Relaxed structures: amorphous As23Sb19S58

A learned potential made each cell by melting and quenching, and DFT then relaxed it at 0 K.

A cell of the glass, with its volume free (23 As, 58 S and 19 Sb atoms), relaxed in r2SCAN+rVV10:
100
Lattice="14.0676 0 0 0 14.0676 0 0 0 14.0676" pbc="T T T"
S 8.322 11.798 0.137
As 4.182 1.225 0.35
Sb 0.274 0.621 0.725
S 9.808 3.397 0.9
As 10.662 7.492 1.129
Sb 11.371 12.518 1.531
S 5.361 6.074 1.566
As 8.326 10.187 1.83
S 2.78 3.678 1.887
S 13.301 2.473 2.023
As 5.089 3.897 2.033
S 6.182 9.438 2.014
As 2.461 7.37 2.088
S 8.712 6.824 2.16
S 11.927 6.061 2.349
S 4.017 12.599 2.293
As 5.366 0.372 2.406
S 13.713 13.001 2.405
S 0.342 7.983 2.633
S 3.183 9.361 2.822
S 11.271 10.444 2.922
Sb 9.921 4.713 2.993
As 2.347 2.011 3.406
S 8.055 11.774 3.43
S 10.542 0.577 3.79
As 1.13 9.543 4.04
S 7.843 2.563 4.141
S 2.889 6.198 4.091
Sb 5.903 10.722 4.094
Sb 12.888 1.273 4.181
S 4.353 1.355 4.207
As 0.623 4.883 4.231
As 12.309 11.257 4.758
S 12.497 3.756 4.94
S 12.695 9.043 5.21
S 1.855 3.212 5.292
As 6.637 3.907 5.506
S 7.923 5.78 5.491
Sb 5.913 7.208 5.742
S 7.169 9.274 5.845
Sb 9.299 1.259 5.872
Sb 2.121 7.748 5.886
S 0.168 6.208 6.026
S 7.21 13.805 6.029
As 2.201 12.11 6.647
S 4.528 12.335 6.659
As 10.856 11.131 6.776
S 12.426 1.096 7.137
Sb 13.324 3.404 7.32
As 13.556 9.17 7.36
S 10.286 13.162 7.357
S 7.334 3.135 7.527
Sb 5.847 1.151 7.725
S 12.988 11.296 7.682
S 1.783 14.021 7.805
S 5.68 6.598 8.15
Sb 7.601 12.305 8.235
Sb 3.447 5.574 8.326
S 2.123 10.625 8.263
S 11.231 4.083 8.372
As 11.616 7.956 8.502
As 4.997 11.235 8.577
Sb 10.993 1.733 9.083
Sb 8.645 9.206 9.207
S 7.357 0.344 9.479
As 2.01 2.568 9.615
S 4.036 3.652 9.791
S 10.981 9.671 9.829
S 12.942 6.796 9.89
S 2.637 7.242 9.942
Sb 1.973 12.844 10.005
S 4.432 12.752 10.134
S 13.171 1.224 10.216
S 8.419 7.101 10.397
S 0.73 4.18 10.693
S 7.646 10.765 10.932
S 0.377 9.792 11.202
S 2.329 1.11 11.258
As 6.43 7.774 11.313
S 10.247 12.69 11.518
As 12.964 8.115 11.741
S 11.416 3.582 11.816
As 13.51 2.688 11.9
S 5.711 5.736 11.865
Sb 2.708 6.369 12.227
As 12.447 12.575 12.168
As 9.403 10.788 12.458
S 0.257 6.824 13.011
S 3.489 8.61 13.034
S 10.543 6.327 13.231
S 2.206 12.095 13.274
S 5.527 13.875 13.309
S 7.281 8.244 13.41
S 12.213 0.37 13.52
Sb 1.325 9.729 13.491
S 12.241 11.007 13.809
As 11.564 4.428 13.93
S 5.522 3.024 14.049
Sb 7.249 5.861 13.965
Sb 4.536 11.744 14.043

A cell of the glass, with its volume free (23 As, 58 S and 19 Sb atoms), relaxed in r2SCAN+rVV10:
100
Lattice="13.8612 0 0 0 13.8612 0 0 0 13.8612" pbc="T T T"
S 4.496 11.884 0.18
S 0.876 12.834 0.328
As 2.516 5.011 0.444
As 5.788 3.342 0.622
As 8.614 9.713 0.702
As 4.232 13.846 0.832
As 1.849 0.847 0.869
Sb 10.819 2.681 1.071
Sb 1.885 10.674 1.074
S 0.632 4.429 1.426
S 11.948 7.018 1.382
S 3.681 3.35 1.529
S 12.385 0.882 1.78
S 13.43 10.044 1.838
S 7.607 11.295 1.891
S 9.173 5.847 2.021
As 0.108 7.86 1.988
S 6.345 8.077 2.155
S 8.941 1.946 2.436
S 4.563 0.413 3.041
As 9.526 13.666 2.964
Sb 7.028 5.983 3.27
S 3.229 6.375 3.271
As 10.763 6.835 3.303
As 2.35 0.668 3.391
S 4.345 10.21 3.488
S 10.277 9.073 3.588
S 1.741 12.344 3.67
Sb 6.808 9.85 3.789
As 12.738 1.124 3.972
S 13.848 7.388 4.219
S 12.189 3.296 4.259
S 7.702 13.347 4.268
As 2.216 8.027 4.541
S 10.892 0.041 4.808
Sb 2.187 4.898 4.946
As 3.587 11.757 4.928
S 4.303 3.611 5.205
S 7.947 6.9 5.314
S 7.55 2.8 5.629
Sb 10.399 8.828 6.059
Sb 9.416 4.317 6.324
Sb 8.341 0.617 6.38
S 12.426 10.236 6.369
S 2.242 10.553 6.374
S 2.544 6.839 6.452
S 8.979 10.834 6.492
Sb 12.943 3.278 6.649
S 12.683 5.651 6.818
S 5.511 9.333 6.945
S 13.738 13.351 6.918
S 2.822 0.441 7.029
S 6.019 13.493 7.04
Sb 4.839 3.798 7.54
S 10.756 2.65 7.653
Sb 6.656 6.578 7.773
As 11.688 13.314 7.934
As 4.701 1.068 8.061
Sb 3.831 10.695 8.217
Sb 7.375 10.299 8.281
S 2.516 3.729 8.375
As 11.661 10.834 8.397
As 1.015 0.64 8.511
S 8.319 4.837 8.464
S 8.32 8.093 8.842
Sb 11.705 5.639 9.25
S 13.012 7.689 9.355
S 13.68 10.809 9.442
S 2.789 8.932 9.556
S 12.299 0.203 9.945
S 5.17 6.144 9.988
S 13.527 4.074 10.069
As 1.885 12.76 10.078
S 8.241 1.304 10.198
Sb 1.841 5.332 10.224
S 9.424 11.962 10.381
As 4.938 0.931 10.652
S 5.816 12.756 10.743
As 13.487 12.362 11.064
As 5.886 7.955 11.179
S 2.801 0.652 11.261
Sb 9.891 2.785 11.268
As 3.353 9.944 11.546
As 7.073 4.841 11.561
Sb 12.458 8.12 11.729
As 9.584 10.109 11.653
S 11.029 6.176 11.912
Sb 7.994 13.344 11.87
S 1.887 3.787 12.305
S 5.099 4.205 12.529
S 7.375 6.861 12.509
S 1.327 9.956 12.513
S 0.528 6.816 12.621
S 4.146 8.108 12.643
S 7.482 10.163 12.564
S 10.802 1.196 12.904
Sb 13.3 4.623 12.887
S 8.474 3.717 13.068
S 10.39 10.905 13.625
S 5.959 1.111 13.818

A cell of the glass, with its volume free (23 As, 58 S and 19 Sb atoms), relaxed in r2SCAN+rVV10:
100
Lattice="13.8852 0 0 0 13.8852 0 0 0 13.8852" pbc="T T T"
As 13.054 0.911 0.556
S 11.598 7.188 0.669
S 7.198 13.166 0.783
Sb 8.587 1.963 1.234
S 5.33 7.394 1.184
S 13.709 10.19 1.264
S 10.023 11.103 1.338
S 2.458 12.63 1.312
Sb 12.256 12.071 1.433
S 2.405 2.869 1.5
As 3.453 6.144 1.478
As 0.204 3.229 1.688
Sb 5.235 0.471 1.776
Sb 4.322 10.989 1.906
As 2.008 8.204 2.013
S 9.666 3.99 2.363
S 7.113 9.985 2.359
S 10.132 0.669 2.685
Sb 8.295 12.169 2.819
S 6.707 2.15 2.875
Sb 7.593 5.269 2.925
S 9.145 7.188 3.19
S 0.762 6.951 3.377
S 4.128 5.482 3.53
S 3.212 9.419 3.503
As 2.93 2.044 3.56
S 5.047 12.657 3.605
Sb 12.666 8.409 3.809
S 0.987 0.967 3.93
S 12.32 12.447 3.905
S 12.226 3.262 4.412
Sb 7.702 8.748 4.421
As 0.502 11.788 4.445
As 2.349 4.355 4.476
Sb 9.968 2.21 4.694
S 9.655 10.138 5.001
S 7.22 4.75 5.28
S 0.164 9.732 5.377
As 0.032 2.396 5.528
S 12.013 7.01 5.77
S 7.481 0.746 5.945
As 5.66 2.115 6.172
S 10.81 0.315 6.259
S 3.283 4.301 6.506
S 3.981 0.59 6.602
S 4.552 7.9 6.609
Sb 8.554 6.377 6.685
As 0.726 12.976 6.712
Sb 8.66 11.645 6.858
As 12.828 0.796 7.103
Sb 11.791 9.047 7.242
Sb 2.566 6.576 7.268
S 9.839 4.351 7.386
S 13.457 4.377 7.713
S 7.217 9.843 7.692
Sb 8.285 1.506 8.237
S 6.159 2.795 8.26
S 13.634 11.667 8.269
As 1.192 9.881 8.374
S 3.663 11.848 8.367
S 7.031 6.11 8.614
As 11.524 5.152 8.69
As 5.371 7.673 8.705
S 10.086 7.807 8.692
As 4.187 0.115 8.796
S 10.184 11.176 8.763
S 13.468 8.411 8.989
S 7.284 13.275 9.078
As 13.693 2.876 9.436
S 3.676 6.27 9.421
As 8.753 9.51 9.419
S 2.104 0.95 9.462
As 3.136 2.814 10.244
S 11.577 3.408 10.197
As 4.057 10.711 10.354
S 1.951 9.744 10.514
S 1.304 4.077 10.672
S 8.683 1.808 11.136
Sb 10.855 0.113 11.275
As 7.406 13.86 11.32
S 12.602 6.326 11.377
As 0.424 12.658 11.754
As 6.545 5.573 12.012
S 10.311 9.287 11.977
S 3.865 12.249 11.95
S 9.075 12.51 12.016
S 3.579 2.039 12.391
S 12.26 12.024 12.369
S 6.804 9.16 12.49
Sb 12.539 8.476 12.625
S 0.594 0.834 12.734
S 5.552 2.439 12.665
S 8.598 5.98 12.775
As 5.252 7.633 12.784
Sb 11.72 5.051 13.242
S 11.201 1.549 13.343
Sb 1.968 11.109 13.358
S 5.781 4.219 13.694
Sb 8.872 8.298 13.73
S 0.244 4.606 13.862

A cell of the glass, with its volume free (23 As, 58 S and 19 Sb atoms), relaxed in r2SCAN+rVV10:
100
Lattice="14.0208 0 0 0 14.0208 0 0 0 14.0208" pbc="T T T"
Sb 3.539 5.589 0.199
As 3.141 11.918 0.157
As 13.158 13.291 0.477
S 10.165 8.751 0.602
S 3.508 3.146 0.668
As 8.077 9.503 0.697
As 9.647 12.55 0.794
Sb 1.471 8.323 0.927
S 13.052 2.591 0.955
S 13.106 7.729 1.096
S 4.567 10.518 1.14
S 8.203 0.169 1.168
S 8.869 4.444 1.204
S 5.639 6.121 1.491
Sb 12.111 9.821 1.891
Sb 10.991 5.409 2.148
S 2.126 6.265 2.138
S 1.783 0.143 2.615
S 12.52 13.121 2.64
As 9.619 1.143 2.703
As 8.05 3.037 2.767
S 1.34 9.911 2.825
S 5.112 0.819 3.234
As 7.727 9.779 3.243
Sb 4.967 3.288 3.385
As 13.859 0.874 3.497
Sb 4.271 11.179 3.524
S 9.943 7.071 3.633
S 6.682 11.73 3.568
S 9.725 10.646 3.746
S 11.225 3.793 3.98
As 3.156 0.679 4.391
S 4.461 8.931 4.39
As 8.169 6.008 4.531
S 2.761 2.893 4.553
S 8.788 0.628 4.682
Sb 2.004 8.378 4.677
As 9.146 3.722 4.879
S 12.869 8.419 4.883
S 0.451 5.385 5.314
S 6.18 3.697 5.59
S 0.254 0.21 5.671
Sb 9.162 12.114 5.708
S 11.601 12.39 5.673
As 4.658 5.201 6.241
Sb 12.303 6.343 6.193
S 1.693 10.109 6.361
Sb 11.968 0.652 6.503
S 8.456 6.592 6.696
As 0.746 3.815 6.832
Sb 13.333 9.675 6.984
Sb 6.161 7.379 7.113
S 5.701 0.721 7.38
S 6.304 11.277 7.394
S 9.516 10.179 7.458
S 12.877 3.608 7.798
S 2.785 6.986 8.015
S 4.206 3.974 8.092
S 13.269 7.443 8.139
As 4.756 12.792 8.055
S 8.101 2.898 8.212
S 8.955 13.588 8.419
As 2.307 4.909 8.73
S 1.152 11.974 8.866
S 12.276 13.959 8.852
As 7.218 1.004 9.046
Sb 8.163 11.298 9.056
As 0.425 0.073 9.338
S 10.481 4.993 9.254
S 6.225 6.637 9.437
As 10.014 2.753 9.492
S 4.13 9.426 9.536
As 4.083 7.214 10.002
S 12.144 10.76 10.202
S 10.078 8.052 10.294
S 5.413 12.795 10.254
As 0.253 11.227 10.837
Sb 13.237 5.498 11.097
As 9.554 6.003 11.079
S 4.388 2.034 11.186
S 0.041 7.805 11.384
As 3.71 13.904 11.413
S 9.035 2.527 11.492
S 0.091 13.412 11.496
S 12.579 2.424 11.59
Sb 5.342 10.119 11.584
Sb 11.864 8.902 11.845
S 5.774 4.74 12.12
S 3.052 10.804 12.24
S 11.208 5.701 12.611
S 4.952 7.941 12.692
S 0.699 4.833 12.941
As 0.299 2.588 13.169
Sb 10.848 2.311 13.318
Sb 5.531 2.6 13.298
S 11.116 13.607 13.301
S 4.64 13.561 13.433
Sb 6.881 6.551 13.465
S 8.221 11.413 13.492
S 13.263 11.076 13.995

A cell of the glass, with its volume free (23 As, 58 S and 19 Sb atoms), relaxed in r2SCAN+rVV10:
100
Lattice="13.9387 0 0 0 13.9387 0 0 0 13.9387" pbc="T T T"
As 9.876 9.766 0.098
As 6.175 1.378 0.29
S 2.774 2.346 0.272
S 6.878 13.164 0.327
As 9.623 0.612 0.853
Sb 3.769 6.655 0.881
S 11.386 2.043 1.115
S 0.048 6.263 1.297
S 2.603 8.868 1.287
S 11.649 8.903 1.314
S 11.24 12.503 1.575
As 2.11 3.855 1.853
Sb 13.352 13.769 2.129
S 0.773 11.655 2.605
Sb 12.514 4.917 2.734
As 5.623 9.81 2.735
S 8.724 0.853 2.919
S 8.629 4.382 2.946
S 0.309 3.057 2.971
As 3.208 0.868 3.166
S 3.728 3.104 3.226
Sb 0.421 8.021 3.243
S 7.443 11.07 3.273
S 5.272 0.099 3.544
As 9.89 2.655 3.716
S 2.571 6.887 3.906
S 6.315 7.938 3.926
Sb 8.628 8.949 3.889
S 3.906 10.53 4.073
S 12.488 0.188 4.422
S 12.92 6.464 4.581
As 0.376 11.551 4.802
S 12.239 10.498 4.863
As 7.688 4.544 5.045
Sb 10.73 12.436 4.955
S 2.586 0.438 5.318
Sb 3.408 8.601 5.515
S 9.047 6.316 5.612
S 1.007 9.419 5.593
As 4.517 13.22 5.606
S 8.838 2.698 5.75
As 2.119 4.655 6.033
S 12.942 3.522 6.15
S 4.387 5.038 6.079
S 8.97 9.637 6.181
S 5.657 0.646 7.126
S 1.384 6.511 7.156
Sb 7.5 7.474 7.204
Sb 7.613 13.066 7.19
As 0.088 2.012 7.409
S 11.046 12.94 7.364
S 6.238 11.061 7.548
Sb 11.216 7.949 7.595
S 2.111 3.127 7.782
Sb 13.038 11.556 7.781
Sb 11.365 4.038 8.039
S 2.906 12.47 7.966
S 7.131 4.98 8.127
As 4.97 4.46 8.195
As 2.066 10.393 8.66
S 12.332 6.103 8.99
S 9.14 7.818 8.991
S 12.155 9.671 9.101
As 4.843 12.026 9.086
S 12.847 2.51 9.297
Sb 1.803 5.749 9.441
S 4.239 6.286 9.363
S 4.054 9.94 9.615
S 8.012 13.572 9.583
S 13.45 12.861 9.826
S 1.242 8.067 10.272
Sb 9.322 11.599 10.325
As 0.911 11.358 10.748
S 9.884 3.616 10.836
Sb 9.966 6.094 11.371
S 2.574 12.726 11.412
As 8.209 2.315 11.54
Sb 5.908 3.795 11.459
S 7.479 6.241 11.665
As 2.921 8.201 11.805
S 7.619 10.628 11.86
S 10.482 8.905 12.047
S 10.369 13.022 12.101
S 5.263 1.414 12.174
Sb 1.431 2.229 12.165
As 6.147 12.302 12.255
Sb 11.986 1.974 12.578
S 13.862 0.376 12.794
S 13.594 3.834 12.751
S 2.394 6.24 12.819
S 4.822 10.728 13.191
Sb 12.417 7.489 13.402
As 1.527 9.633 13.376
As 11.506 11.533 13.433
As 2.872 11.819 13.492
S 10.714 5.707 13.725
S 8.28 2.541 13.833
S 5.633 4.42 13.844
As 7.186 6.108 13.913
S 5.73 7.842 13.884

A cell of the glass, with its volume free (23 As, 58 S and 19 Sb atoms), relaxed in r2SCAN+rVV10:
100
Lattice="13.8727 0 0 0 13.8727 0 0 0 13.8727" pbc="T T T"
S 10.418 2.316 0.137
Sb 10.099 9.244 0.254
Sb 0.71 8.074 0.482
As 12.617 2.086 0.678
S 3.39 0.889 0.766
S 0.72 12.656 0.808
S 11.412 7.314 0.987
Sb 6.742 10.578 1.145
S 7.289 1.507 1.174
S 13.045 4.27 1.246
Sb 9.542 0.46 1.498
Sb 7.384 4.976 1.502
S 8.085 7.405 1.612
As 12.647 11.878 1.75
As 1.294 0.812 1.84
As 4.298 12.99 1.781
As 1.595 6.498 2.52
S 9.574 4.615 2.57
As 4.599 7.882 2.582
S 12.404 1.239 2.709
S 7.652 12.33 2.741
As 6.324 0.257 2.848
As 9.967 6.841 2.794
S 13.649 10.261 2.893
S 5.433 9.913 3.186
S 2.573 8.316 3.51
S 10.356 10.107 3.546
S 1.605 3.334 3.628
Sb 13.062 3.936 3.667
S 13.633 6.405 3.814
S 1.891 13.727 3.782
S 5.409 6.401 4.125
As 12.332 10.145 4.808
S 12.527 12.432 4.982
As 1.743 1.696 5.168
As 10.004 1.984 5.247
S 3.951 2.185 5.447
S 8.363 8.057 5.355
As 8.912 10.25 5.353
S 9.284 13.703 5.609
Sb 6.037 12.694 6.005
S 12.071 1.482 6.147
Sb 5.987 7.75 6.101
S 1.058 10.805 6.058
As 2.147 5.802 6.249
S 11.084 6.246 6.407
As 11.289 13.258 6.678
S 0.88 7.596 6.83
S 3.689 12.792 6.784
As 2.446 9.265 6.888
S 9.08 3.07 6.992
S 10.456 10.144 7.001
S 7.066 5.76 7.063
S 6.366 0.829 7.407
As 4.119 1.046 7.438
S 0.985 4.228 7.413
S 6.83 11.004 7.584
Sb 11.125 4.193 7.847
S 3.636 6.396 7.923
Sb 10.006 7.727 8.033
S 0.453 13.718 8.108
Sb 5.297 4.593 8.282
Sb 0.13 11.244 8.442
S 2.208 10.037 9.038
S 12.229 8.103 9.224
As 1.474 1.255 9.546
S 9.759 5.288 9.629
Sb 0.967 5.495 9.568
Sb 5.451 11.251 9.629
S 5.045 8.82 9.677
As 9.369 13.197 9.754
S 10.758 1.131 9.951
S 7.308 2.406 10.12
S 3.195 13.823 10.244
S 10.856 11.614 10.307
S 5.927 5.629 10.421
S 13.07 3.944 10.471
S 2.689 4.059 10.661
As 6.988 8.491 10.845
S 7.342 10.75 11.157
S 0.415 11.545 11.205
As 9.289 2.207 11.347
As 12.047 7.801 11.409
Sb 11.29 5.191 11.613
S 0.588 1.047 11.694
S 9.918 8.522 11.793
As 8.13 0.023 11.901
Sb 6.068 3.653 11.9
As 1.938 13.122 12.032
Sb 12.154 12.699 12.077
Sb 3.794 7.351 12.241
S 0.712 6.26 12.635
S 6.076 8.055 12.906
S 8.016 4.687 12.999
Sb 2.025 4.193 13.061
S 9.456 12.764 13.372
S 12.298 10.602 13.645
S 2.908 9.053 13.797
S 5.301 12.135 13.834
S 4.006 5.425 13.856
